Relaxed point defects in GaAl2Sb3 (Cc)

Each is one defect in a periodic cell, named by the atoms that it adds and removes. Nearby atoms may have rearranged, and its site needn't be the most stable one. Unless it was free, the lattice is the bulk crystal's, which may come from another functional.

One Sb vacancy (Al16Ga8Sb23, charge +3), relaxed in r2SCAN+rVV10:
47
Lattice="-6.2606 -6.5122 7.087 -6.2606 6.5122 7.087 -8.7764 -6.5122 -7.1001" pbc="T T T"
Ga -10.279 -8.017 -3.372
Sb -13.754 -9.707 -0.907
Sb -13.799 -5.423 -0.872
Sb -13.751 -1.151 -0.927
Sb -6.253 -1.053 -0.889
Sb -10.011 -7.559 -0.836
Sb -10.006 -3.31 -0.834
Ga -11.335 -5.435 0.004
Al -7.486 -3.21 0.001
Al -11.25 -1.067 -0.029
Al -3.742 -1.119 -0.035
Sb -11.283 -9.696 2.619
Sb -14.972 -7.581 2.616
Sb -11.282 -5.434 2.641
Sb -14.998 -3.266 2.61
Sb -11.258 -1.148 2.626
Sb -3.801 -1.044 2.624
Sb -7.528 1.075 2.628
Sb -7.528 -3.247 2.654
Al -16.285 -5.431 3.517
Al -8.775 -5.422 3.514
Al -5.022 -3.266 3.512
Ga -8.744 -1.075 3.524
Ga -12.512 -7.565 3.579
Al -12.526 -3.281 3.576
Al -5.054 1.091 3.59
Al -16.537 -9.343 3.713
Al -12.043 1.088 3.704
Sb -16.242 -5.434 6.171
Sb -8.793 -5.423 6.199
Sb -12.519 -3.294 6.21
Sb -8.794 -1.058 6.164
Sb -8.799 3.22 6.177
Sb -12.54 1.085 6.258
Ga -6.234 -5.432 6.546
Ga -13.769 -5.434 7.085
Al -17.513 -3.29 7.054
Al -10.011 -3.22 7.054
Al -13.745 -1.13 7.089
Al -6.317 -1.072 7.064
Ga -10.016 1.076 7.099
Al -6.323 3.252 7.059
Sb -10.075 -3.281 9.71
Sb -13.781 -1.08 9.743
Sb -10.012 1.077 9.737
Al -15.018 -3.265 10.612
Ga -11.286 -1.069 10.588

One Sb vacancy (Al16Ga8Sb23, charge +1), loosely relaxed in r2SCAN+rVV10:
47
Lattice="-6.2606 -6.5122 7.087 -6.2606 6.5122 7.087 -8.7764 -6.5122 -7.1001" pbc="T T T"
Al -9.469 -3.68 -3.661
Al -6.855 -5.136 -3.633
Ga -10.237 -8.047 -3.378
Sb -9.961 -3.26 -0.977
Sb -13.774 -9.705 -0.867
Sb -13.748 -5.401 -0.866
Sb -13.761 -1.104 -0.886
Sb -6.267 -1.057 -0.929
Sb -9.983 -7.533 -0.836
Al -11.258 -9.753 0.004
Ga -11.24 -5.344 -0.007
Al -7.521 -3.217 0.046
Al -11.252 -1.088 -0.008
Al -3.768 -1.103 -0.023
Sb -7.515 1.107 2.633
Sb -11.358 -9.74 2.664
Sb -15.025 -7.683 2.657
Sb -11.197 -5.379 2.652
Sb -14.979 -3.375 2.652
Sb -7.624 -3.142 2.705
Sb -3.804 -1.086 2.657
Sb -11.504 -0.848 2.657
Ga -12.52 -7.5 3.487
Al -16.328 -5.527 3.528
Al -8.661 -5.448 3.527
Al -5.101 -3.282 3.547
Al -12.453 -3.188 3.546
Al -8.817 3.239 3.541
Ga -8.934 -0.946 3.551
Al -4.989 1.128 3.574
Sb -12.583 1.143 6.139
Sb -16.276 -5.416 6.185
Sb -8.765 -5.42 6.234
Sb -12.498 -3.268 6.211
Sb -8.797 -1.042 6.195
Sb -8.786 3.233 6.203
Ga -6.234 -5.4 6.879
Ga -10.086 1.093 7.046
Ga -13.769 -5.423 7.063
Al -10 -3.231 7.133
Al -13.705 -1.07 7.086
Al -6.288 -1.028 7.108
Al -6.29 3.262 7.089
Sb -10.077 1.076 9.718
Sb -9.703 -3.396 9.79
Sb -13.687 -1.158 9.76
Ga -11.12 -1.203 10.598

One Sb vacancy (Al16Ga8Sb23, charge -1), loosely relaxed in r2SCAN+rVV10:
47
Lattice="-6.2606 -6.5122 7.087 -6.2606 6.5122 7.087 -8.7764 -6.5122 -7.1001" pbc="T T T"
Ga -9.405 -7.268 -3.737
Al -7.377 -5.355 -3.704
Al -9.503 -3.521 -3.664
Sb -9.996 -7.613 -0.986
Sb -13.717 -5.437 -0.901
Sb -10.006 -3.254 -0.945
Sb -6.257 -1.074 -0.909
Sb -13.805 -9.756 -0.846
Sb -13.818 -1.105 -0.85
Ga -15.04 -11.939 0.027
Al -11.28 -9.741 0.036
Al -15.051 -7.55 0.02
Ga -11.176 -5.45 -0.031
Al -15.05 -3.32 0.023
Al -7.542 -3.232 0.028
Al -11.299 -1.109 0.045
Al -3.763 -1.11 0.055
Sb -7.503 1.076 2.644
Sb -11.517 -9.95 2.702
Sb -14.999 -7.554 2.687
Sb -11.141 -5.428 2.651
Sb -15.024 -3.313 2.683
Sb -7.523 -3.113 2.709
Sb -3.441 -1.026 2.715
Sb -11.547 -0.882 2.708
Ga -12.452 -7.581 3.489
Al -16.359 -5.437 3.522
Al -8.602 -5.424 3.54
Al -12.483 -3.276 3.5
Al -4.939 -3.148 3.538
Ga -8.946 -0.984 3.538
Al -4.913 1.058 3.525
Al -8.922 3.17 3.533
Sb -12.687 1.095 6.083
Sb -16.326 -5.434 6.197
Sb -12.523 -3.276 6.199
Sb -8.806 -1.05 6.201
Sb -8.799 3.215 6.205
Sb -8.759 -5.433 6.258
Ga -10.156 1.084 7.008
Ga -13.799 -5.439 7.059
Al -10.022 -3.242 7.134
Al -13.803 -1.1 7.099
Sb -10.127 1.078 9.708
Sb -9.736 -3.337 9.801
Sb -13.761 -1.206 9.785
Ga -11.194 -1.193 10.615

One Sb vacancy (Al16Ga8Sb23, charge -3), loosely relaxed in r2SCAN+rVV10:
47
Lattice="-6.2606 -6.5122 7.087 -6.2606 6.5122 7.087 -8.7764 -6.5122 -7.1001" pbc="T T T"
Al -8.206 -5.375 -4.342
Ga -9.637 -7.353 -3.575
Al -9.714 -3.408 -3.534
Sb -13.737 -9.769 -0.92
Sb -9.962 -7.631 -0.891
Sb -13.717 -5.428 -0.875
Sb -9.97 -3.23 -0.856
Sb -13.745 -1.09 -0.926
Sb -6.209 -1.089 -0.907
Al -15.009 -7.603 0.001
Ga -11.17 -5.443 0.006
Al -15.017 -3.255 0.003
Al -7.456 -3.298 0.042
Al -3.685 -1.052 0.005
Al -11.257 -9.744 0.083
Al -11.269 -1.111 0.089
Ga -14.816 -11.944 0.232
Sb -7.513 1.073 2.647
Sb -11.575 -10.068 2.72
Sb -14.991 -7.568 2.679
Sb -11.17 -5.426 2.682
Sb -15.016 -3.26 2.681
Sb -7.504 -3.145 2.703
Sb -3.521 -1.033 2.679
Sb -11.539 -0.806 2.726
Ga -12.421 -7.645 3.475
Al -16.298 -5.422 3.53
Al -12.454 -3.217 3.489
Al -4.933 -3.159 3.533
Ga -8.939 -1.023 3.52
Al -4.937 1.071 3.542
Al -8.957 3.174 3.517
Al -8.627 -5.427 3.58
Sb -12.602 1.083 6.025
Sb -16.277 -5.432 6.209
Sb -12.48 -3.261 6.197
Sb -8.773 -1.044 6.198
Sb -8.779 3.209 6.202
Sb -8.563 -5.425 6.268
Ga -13.744 -5.44 7.055
Al -9.95 -3.287 7.086
Al -13.724 -1.042 7.136
Ga -10.156 1.078 7.064
Sb -10.068 1.072 9.738
Sb -9.826 -3.306 9.763
Sb -13.773 -1.2 9.796
Ga -11.208 -1.187 10.624

One Sb vacancy (Al16Ga8Sb23, charge -2, atomic moments summing to 0.5 μB), loosely relaxed in r2SCAN+rVV10:
47
Lattice="-6.2606 -6.5122 7.087 -6.2606 6.5122 7.087 -8.7764 -6.5122 -7.1001" pbc="T T T"
Al -7.723 -5.392 -4.017
Ga -9.529 -7.318 -3.641
Al -9.61 -3.476 -3.597
Sb -13.784 -9.798 -0.879
Sb -9.983 -7.63 -0.93
Sb -13.716 -5.429 -0.886
Sb -9.993 -3.241 -0.899
Sb -13.798 -1.053 -0.872
Sb -6.226 -1.074 -0.916
Al -11.285 -9.742 0.049
Al -15.016 -7.588 -0.008
Ga -11.17 -5.449 -0.005
Al -15.021 -3.272 -0.004
Al -7.497 -3.262 0.012
Al -11.298 -1.108 0.046
Al -3.711 -1.063 0.026
Ga -14.873 -11.928 0.397
Sb -7.515 1.074 2.638
Sb -11.561 -10.004 2.704
Sb -15.004 -7.57 2.669
Sb -11.147 -5.427 2.677
Sb -15.026 -3.287 2.668
Sb -7.516 -3.139 2.694
Sb -3.482 -1.031 2.699
Sb -11.564 -0.853 2.701
Ga -12.448 -7.607 3.473
Al -16.344 -5.432 3.504
Al -12.48 -3.255 3.493
Al -4.939 -3.16 3.54
Ga -8.948 -1.005 3.517
Al -4.925 1.067 3.534
Al -8.944 3.175 3.513
Al -8.608 -5.424 3.605
Sb -12.681 1.089 5.977
Sb -16.309 -5.43 6.189
Sb -12.496 -3.271 6.195
Sb -8.788 -1.054 6.19
Sb -8.788 3.221 6.193
Sb -8.583 -5.425 6.321
Ga -13.778 -5.438 7.047
Ga -10.17 1.081 6.982
Al -9.977 -3.279 7.11
Al -13.762 -1.071 7.099
Sb -10.115 1.076 9.688
Sb -9.784 -3.313 9.788
Sb -13.77 -1.19 9.782
Ga -11.208 -1.177 10.632

One Sb vacancy (Al16Ga8Sb23, atomic moments summing to 0.4 μB), loosely relaxed in r2SCAN+rVV10:
47
Lattice="-6.2606 -6.5122 7.087 -6.2606 6.5122 7.087 -8.7764 -6.5122 -7.1001" pbc="T T T"
Ga -9.506 -7.281 -3.634
Al -7.239 -5.405 -3.632
Al -9.572 -3.548 -3.633
Sb -13.789 -9.714 -0.874
Sb -9.98 -7.584 -0.921
Sb -13.736 -5.425 -0.878
Sb -9.99 -3.278 -0.932
Sb -13.79 -1.141 -0.876
Sb -6.258 -1.068 -0.903
Al -11.277 -9.756 0.008
Al -15.067 -7.546 0.028
Ga -11.209 -5.434 -0.017
Al -15.071 -3.305 0.033
Al -7.525 -3.23 0.037
Al -11.28 -1.1 0.018
Al -3.763 -1.103 0.047
Sb -11.16 -5.436 2.649
Sb -7.519 1.079 2.641
Sb -11.517 -9.929 2.685
Sb -15.011 -7.592 2.689
Sb -15.019 -3.272 2.689
Sb -7.52 -3.115 2.704
Sb -3.47 -0.993 2.714
Sb -11.518 -0.913 2.69
Ga -12.474 -7.577 3.497
Al -16.351 -5.433 3.523
Al -8.615 -5.426 3.51
Al -12.485 -3.282 3.511
Al -4.937 -3.146 3.519
Al -4.953 1.069 3.545
Al -8.924 3.173 3.549
Ga -8.928 -0.984 3.553
Sb -12.647 1.094 6.124
Sb -16.307 -5.431 6.191
Sb -8.784 -5.431 6.218
Sb -12.524 -3.273 6.2
Sb -8.805 -1.052 6.204
Sb -8.805 3.221 6.214
Ga -6.253 -5.428 6.846
Ga -10.127 1.081 7.034
Ga -13.791 -5.433 7.065
Al -10.024 -3.241 7.122
Al -13.773 -1.098 7.127
Sb -10.115 1.077 9.722
Sb -9.762 -3.361 9.788
Sb -13.755 -1.21 9.794
Ga -11.187 -1.197 10.608
